Relaxed crystal structures

MgPd14Sb (P4/mmm), relaxed in r2SCAN:
{"group": "P4/mmm", "cell": {"a": 5.607, "c": 7.777}, "sites": [["Mg", "1a", 0, 0, 0], ["Pd", "1b", 0, 0, 0.5], ["Pd", "1d", 0.5, 0.5, 0.5], ["Pd", "2e", 0, 0.5, 0.5], ["Pd", "2f", 0, 0.5, 0], ["Pd", "8r", 0.2494, 0.2494, 0.2493], ["Sb", "1c", 0.5, 0.5, 0]]}

ScMgCd14 (P4/mmm), relaxed in r2SCAN:
{"group": "P4/mmm", "cell": {"a": 6.236, "c": 8.818}, "sites": [["Sc", "1a", 0, 0, 0], ["Mg", "1c", 0.5, 0.5, 0], ["Cd", "1b", 0, 0, 0.5], ["Cd", "1d", 0.5, 0.5, 0.5], ["Cd", "2e", 0, 0.5, 0.5], ["Cd", "2f", 0, 0.5, 0], ["Cd", "8r", 0.2492, 0.2492, 0.2506]]}

MgPd14In (P4/mmm), relaxed in r2SCAN:
{"group": "P4/mmm", "cell": {"a": 5.568, "c": 7.874}, "sites": [["Mg", "1a", 0, 0, 0], ["Pd", "1b", 0, 0, 0.5], ["Pd", "1d", 0.5, 0.5, 0.5], ["Pd", "2e", 0, 0.5, 0.5], ["Pd", "2f", 0, 0.5, 0], ["Pd", "8r", 0.2487, 0.2487, 0.2505], ["In", "1c", 0.5, 0.5, 0]]}

ScCd15 (P4/mmm), relaxed in r2SCAN:
{"group": "P4/mmm", "cell": {"a": 6.25, "c": 8.843}, "sites": [["Sc", "1a", 0, 0, 0], ["Cd", "1c", 0.5, 0.5, 0], ["Cd", "1b", 0, 0, 0.5], ["Cd", "1d", 0.5, 0.5, 0.5], ["Cd", "2e", 0, 0.5, 0.5], ["Cd", "2f", 0, 0.5, 0], ["Cd", "8r", 0.2478, 0.2478, 0.2502]]}

MgPd12Cd3 (Im-3m), relaxed in r2SCAN:
{"group": "Im-3m", "cell": {"a": 7.954}, "sites": [["Mg", "2a", 0, 0, 0], ["Cd", "6b", 0, 0.5, 0.5], ["Pd", "24h", 0, 0.2486, 0.2486]]}
